Relaxed structures: Fm-3m NaBr(100) on R-3m Ca2AsI(10-14)

9 cells of NaBr(100) on 4 of Ca2AsI(10-14), with [01-1] along [4-40-1]; the film is strained by +1.4% and −1.0% in the plane and +0.2% along its normal. The learned potential PET-MAD placed the film on the substrate, for up to three pairs of terminations. DFT then relaxed up to 6 Å on each side of the interface, with the rest of the substrate held and the rest of the film rigid, and the same atoms of each slab alone.

The interface (24 As, 63 Br, 48 Ca, 24 I and 63 Na atoms), relaxed in r2SCAN+rVV10:
222
Lattice="8.7439 8.961 0 -8.7439 8.961 0 0 0 50.4" pbc="T T F"
I -2.186 2.826 6.721
I 2.186 2.826 6.721
I -2.186 11.787 6.721
I 2.186 11.787 6.721
Ca -4.376 5.431 6.757
Ca -0.004 5.431 6.757
Ca 4.368 5.431 6.757
As -6.562 7.234 6.786
As -2.19 7.235 6.786
As 2.182 7.234 6.786
As 6.554 7.234 6.786
Ca -0.004 14.392 6.757
Ca -0.006 0.179 7.033
Ca -4.378 9.14 7.033
Ca -0.006 9.14 7.033
Ca 4.366 9.14 7.033
Ca -6.563 7.485 9.696
Ca -2.191 7.485 9.696
Ca 2.181 7.485 9.696
Ca 6.553 7.485 9.696
As -0.002 0.432 9.918
As -4.374 9.393 9.918
As -0.002 9.393 9.918
As 4.37 9.393 9.918
I -4.372 4.909 9.963
I -0.001 4.909 9.963
I 4.372 4.909 9.963
I 0 13.87 9.963
Ca -2.186 2.34 10.117
Ca 2.186 2.34 10.117
Ca -2.186 11.3 10.117
Ca 2.186 11.3 10.117
Ca 0 0.659 12.804
Ca -4.372 9.62 12.804
Ca 0 9.62 12.804
Ca 4.372 9.62 12.804
As -2.186 2.562 13.034
As 2.186 2.562 13.034
I -6.558 7.042 13.034
I -2.186 7.042 13.034
I 2.186 7.042 13.034
I 6.558 7.042 13.034
As -2.186 11.523 13.034
As 2.186 11.523 13.034
Ca 0 4.465 13.264
Ca -4.372 13.426 13.264
Ca 0 13.426 13.264
Ca 4.372 13.426 13.264
Ca -2.186 2.792 15.932
Ca 2.186 2.792 15.932
Ca -2.186 11.753 15.932
Ca 2.186 11.753 15.932
I 0 0.214 16.162
As -4.372 4.695 16.162
As 0 4.695 16.162
As 4.372 4.695 16.162
I -4.372 9.175 16.162
I 0 9.175 16.162
I 4.372 9.175 16.162
As 0 13.656 16.162
Ca -2.186 6.598 16.392
Ca 2.186 6.598 16.392
Ca -2.186 15.559 16.392
Ca 2.186 15.559 16.392
Ca -4.361 4.928 19.066
Ca -0.006 4.931 19.072
Ca 4.361 4.926 19.064
Ca 0.005 13.883 19.066
I 2.179 2.328 19.245
I -2.188 11.32 19.241
I 2.19 11.306 19.248
I -2.184 2.315 19.276
As -6.554 6.837 19.271
As -2.183 6.824 19.282
As 2.18 6.83 19.274
As 6.555 6.838 19.275
Ca -4.338 8.729 19.515
Ca -0.014 8.734 19.512
Ca 4.342 8.729 19.526
Ca 0.006 17.688 19.515
Ca 6.548 7.049 22.119
Ca -6.528 7.062 22.129
Ca -2.175 7.069 22.216
Ca 2.152 7.065 22.169
I -0.008 4.439 22.341
I -4.414 13.389 22.333
I 4.403 13.391 22.317
As -4.338 8.988 22.426
As -0.011 9.017 22.405
I 0.017 13.39 22.377
As -8.728 8.945 22.456
As 4.33 8.949 22.46
Ca 6.549 10.721 22.549
Ca -6.555 10.78 22.477
Ca 2.198 10.845 22.532
Ca -2.193 10.878 22.539
Br -2.541 11.989 25.544
Br -2.565 6.097 25.613
Na -8.437 9.033 25.555
Na 3.345 9.014 25.624
Br 3.154 12.022 25.684
Br 3.234 6.074 25.797
Na -2.644 9.019 25.755
Br 0.37 3.109 25.893
Br 6.219 9.244 25.947
Br 0.327 15.034 25.92
Na -5.49 6.166 26.021
Na 0.328 6.166 25.986
Na 0.3 12.028 26.042
Na -2.603 3.208 26.141
Br -5.586 9.146 26.067
Na -5.452 12.088 26.099
Na -2.59 15.139 26.064
Br 0.376 9.094 26.159
Br -2.607 9.099 28.83
Br 3.287 9.096 28.846
Na 3.211 12.027 28.84
Na 0.343 3.072 28.864
Br -2.609 3.186 28.921
Br -5.471 6.061 28.869
Br 0.314 6.065 28.885
Na -2.572 6.166 28.872
Na 3.218 6.16 28.857
Br -8.433 9.094 28.886
Na -5.537 9.101 28.924
Na 6.178 9.122 28.889
Na -2.571 12.039 28.883
Br -5.463 12.129 28.917
Br 0.311 12.121 28.907
Br -2.601 15.034 28.875
Na 0.339 15.117 28.876
Na 0.349 9.089 28.952
Na -2.586 3.125 31.835
Br 0.329 3.125 31.835
Na -5.501 6.112 31.835
Br -2.586 6.112 31.835
Na 0.329 6.112 31.835
Br 3.243 6.112 31.835
Na -8.415 9.099 31.835
Br -5.501 9.099 31.835
Na -2.586 9.099 31.835
Br 0.329 9.099 31.835
Na 3.243 9.099 31.835
Br 6.158 9.099 31.835
Na -5.501 12.086 31.835
Br -2.586 12.086 31.835
Na 0.329 12.086 31.835
Br 3.243 12.086 31.835
Na -2.586 15.073 31.835
Br 0.329 15.073 31.835
Br -2.586 3.125 34.785
Na 0.329 3.125 34.785
Br -5.501 6.112 34.785
Na -2.586 6.112 34.785
Br 0.329 6.112 34.785
Na 3.243 6.112 34.785
Br -8.415 9.099 34.785
Na -5.501 9.099 34.785
Br -2.586 9.099 34.785
Na 0.329 9.099 34.785
Br 3.243 9.099 34.785
Na 6.158 9.099 34.785
Br -5.501 12.086 34.785
Na -2.586 12.086 34.785
Br 0.329 12.086 34.785
Na 3.243 12.086 34.785
Br -2.586 15.073 34.785
Na 0.329 15.073 34.785
Na -2.586 3.125 37.735
Br 0.329 3.125 37.735
Na -5.501 6.112 37.735
Br -2.586 6.112 37.735
Na 0.329 6.112 37.735
Br 3.243 6.112 37.735
Na -8.415 9.099 37.735
Br -5.501 9.099 37.735
Na -2.586 9.099 37.735
Br 0.329 9.099 37.735
Na 3.243 9.099 37.735
Br 6.158 9.099 37.735
Na -5.501 12.086 37.735
Br -2.586 12.086 37.735
Na 0.329 12.086 37.735
Br 3.243 12.086 37.735
Na -2.586 15.073 37.735
Br 0.329 15.073 37.735
Br -2.582 3.124 40.669
Na 0.34 3.131 40.704
Br -5.497 6.111 40.669
Na -2.575 6.118 40.704
Br 0.332 6.111 40.669
Na 3.254 6.118 40.704
Br -8.411 9.098 40.669
Na -5.49 9.105 40.704
Br -2.582 9.098 40.669
Na 0.34 9.105 40.704
Br 3.247 9.098 40.669
Na 6.169 9.105 40.704
Br -5.497 12.085 40.669
Na -2.575 12.092 40.704
Br 0.333 12.085 40.669
Na 3.254 12.092 40.704
Br -2.582 15.072 40.669
Na 0.34 15.079 40.704
Na -2.581 3.125 43.566
Na -5.496 6.112 43.566
Na 0.334 6.112 43.566
Na -8.41 9.099 43.566
Na -2.581 9.099 43.566
Na 3.248 9.099 43.566
Na -5.496 12.086 43.566
Na 0.334 12.086 43.566
Na -2.581 15.073 43.566
Br 0.333 3.122 43.696
Br -2.582 6.109 43.696
Br 3.248 6.109 43.696
Br -5.496 9.096 43.696
Br 0.333 9.096 43.696
Br 6.162 9.096 43.696
Br -2.581 12.083 43.696
Br 3.248 12.083 43.696
Br 0.333 15.07 43.696

The strained slab of Fm-3m NaBr(100) alone (63 Br and 63 Na atoms), relaxed in r2SCAN+rVV10:
126
Lattice="8.7439 8.961 0 -8.7439 8.961 0 0 0 32" pbc="T T F"
Br 0.327 3.123 7.094
Br -2.589 6.105 7.091
Br 3.24 6.112 7.091
Br -5.505 9.097 7.092
Br 0.324 9.1 7.093
Br 6.155 9.105 7.098
Br -2.588 12.088 7.094
Br 3.239 12.084 7.092
Br 0.325 15.072 7.094
Na -2.587 3.11 7.219
Na -5.501 6.108 7.223
Na 0.328 6.111 7.223
Na -8.416 9.102 7.225
Na -2.591 9.094 7.224
Na 3.237 9.099 7.225
Na -5.503 12.085 7.221
Na 0.327 12.087 7.223
Na -2.586 15.075 7.224
Br -2.591 3.125 10.114
Na 0.326 3.128 10.077
Br -5.505 6.112 10.114
Na -2.593 6.109 10.069
Br 0.321 6.114 10.114
Na 3.237 6.112 10.073
Br -8.423 9.098 10.116
Na -5.504 9.099 10.073
Br -2.593 9.099 10.113
Na 0.323 9.102 10.072
Br 3.236 9.1 10.114
Na 6.152 9.099 10.078
Br -5.506 12.088 10.114
Na -2.591 12.089 10.071
Br 0.322 12.087 10.116
Na 3.24 12.087 10.072
Br -2.594 15.075 10.114
Na 0.323 15.072 10.071
Na -2.594 3.127 13.048
Br 0.32 3.127 13.048
Na -5.509 6.114 13.048
Br -2.594 6.114 13.048
Na 0.32 6.114 13.048
Br 3.235 6.114 13.048
Na -8.424 9.101 13.048
Br -5.509 9.101 13.048
Na -2.594 9.101 13.048
Br 0.32 9.101 13.048
Na 3.235 9.101 13.048
Br 6.149 9.101 13.048
Na -5.509 12.088 13.048
Br -2.594 12.088 13.048
Na 0.32 12.088 13.048
Br 3.235 12.088 13.048
Na -2.594 15.075 13.048
Br 0.32 15.075 13.048
Br -2.594 3.127 15.998
Na 0.32 3.127 15.998
Br -5.509 6.114 15.998
Na -2.594 6.114 15.998
Br 0.32 6.114 15.998
Na 3.235 6.114 15.998
Br -8.424 9.101 15.998
Na -5.509 9.101 15.998
Br -2.594 9.101 15.998
Na 0.32 9.101 15.998
Br 3.235 9.101 15.998
Na 6.149 9.101 15.998
Br -5.509 12.088 15.998
Na -2.594 12.088 15.998
Br 0.32 12.088 15.998
Na 3.235 12.088 15.998
Br -2.594 15.075 15.998
Na 0.32 15.075 15.998
Na -2.594 3.127 18.948
Br 0.32 3.127 18.948
Na -5.509 6.114 18.948
Br -2.594 6.114 18.948
Na 0.32 6.114 18.948
Br 3.235 6.114 18.948
Na -8.424 9.101 18.948
Br -5.509 9.101 18.948
Na -2.594 9.101 18.948
Br 0.32 9.101 18.948
Na 3.235 9.101 18.948
Br 6.149 9.101 18.948
Na -5.509 12.088 18.948
Br -2.594 12.088 18.948
Na 0.32 12.088 18.948
Br 3.235 12.088 18.948
Na -2.594 15.075 18.948
Br 0.32 15.075 18.948
Br -2.59 3.126 21.882
Na 0.331 3.133 21.917
Br -5.505 6.113 21.882
Na -2.583 6.12 21.917
Br 0.324 6.113 21.882
Na 3.246 6.12 21.917
Br -8.42 9.1 21.882
Na -5.498 9.107 21.917
Br -2.591 9.1 21.882
Na 0.331 9.107 21.917
Br 3.239 9.1 21.882
Na 6.161 9.107 21.917
Br -5.505 12.087 21.882
Na -2.583 12.094 21.917
Br 0.324 12.087 21.882
Na 3.246 12.094 21.917
Br -2.59 15.074 21.882
Na 0.331 15.081 21.917
Na -2.589 3.127 24.779
Na -5.504 6.114 24.779
Na 0.325 6.114 24.779
Na -8.419 9.101 24.779
Na -2.589 9.101 24.779
Na 3.24 9.101 24.779
Na -5.504 12.088 24.779
Na 0.325 12.088 24.779
Na -2.589 15.075 24.779
Br 0.325 3.124 24.909
Br -2.59 6.111 24.909
Br 3.239 6.111 24.909
Br -5.505 9.098 24.909
Br 0.325 9.098 24.909
Br 6.154 9.098 24.909
Br -2.59 12.085 24.909
Br 3.239 12.085 24.909
Br 0.325 15.072 24.909
